Relaxed point defects in Fe8Al2Si (C2/m)

Each is one defect in a periodic cell, named by the atoms that it adds and removes. Nearby atoms may have rearranged, and its site needn't be the most stable one. Unless it was free, the lattice is the bulk crystal's, which may come from another functional.

One interstitial H atom (Al10Fe40HSi5, net moment 98.2 μB), relaxed in r2SCAN with the lattice free:
56
Lattice="6.0152 6.0526 0.1063 -9.1429 -0.0003 -5.6208 -2.8841 8.0673 5.4038" pbc="T T T"
Fe -8.013 2.006 -4.679
Fe -4.376 4.021 -4.07
Al -6.846 4.027 -3.621
Al -0.833 6.044 -3.496
Fe -3.272 2.051 -3.153
Fe -9.422 4.03 -3.191
Fe -3.413 6.028 -3.089
H -4.573 1.07 -2.82
Fe -5.773 6.032 -2.558
Fe -5.876 2.046 -2.481
Al -8.357 6.032 -2.135
Al -2.312 4.045 -2.021
Al -2.384 8.056 -2.042
Fe -10.821 6.038 -1.674
Fe -4.787 4.023 -1.571
Fe -4.826 8.057 -1.577
Fe 1.243 6.03 -1.417
Fe -7.162 4.011 -1.086
Fe -7.19 8.055 -1.085
Fe -1.129 2.027 -0.96
Fe -1.138 6.069 -0.961
Fe -9.579 8.056 -0.723
Fe -3.527 2.03 -0.636
Fe -3.557 6.052 -0.629
Fe -3.563 10.073 -0.628
Fe 2.473 4.031 -0.527
Si -6.041 10.069 -0.163
Si -6.021 6.048 -0.126
Si 0.017 4.039 0.001
Si 0.027 8.074 0.041
Fe -8.503 10.084 0.402
Fe -2.448 4.04 0.5
Fe -2.449 8.069 0.502
Fe -2.467 12.089 0.507
Fe 3.542 6.048 0.61
Fe -4.861 8.074 0.841
Fe 1.175 10.1 0.938
Fe -4.889 12.073 0.854
Fe 1.15 6.052 0.958
Fe -7.247 8.041 1.292
Fe -1.188 10.09 1.445
Fe -1.207 6.055 1.455
Fe 4.789 8.058 1.551
Al -3.67 6.06 1.912
Al -3.633 10.086 1.913
Al 2.326 8.064 2.009
Fe -0.24 12.114 2.418
Fe -0.258 8.069 2.456
Fe -2.601 8.064 2.961
Fe 3.389 10.082 3.047
Fe -2.611 12.117 2.969
Al -5.175 8.075 3.378
Al 0.807 10.092 3.479
Fe -1.657 10.092 3.941
Fe 1.982 12.1 4.555
Si 3.116 14.111 5.501
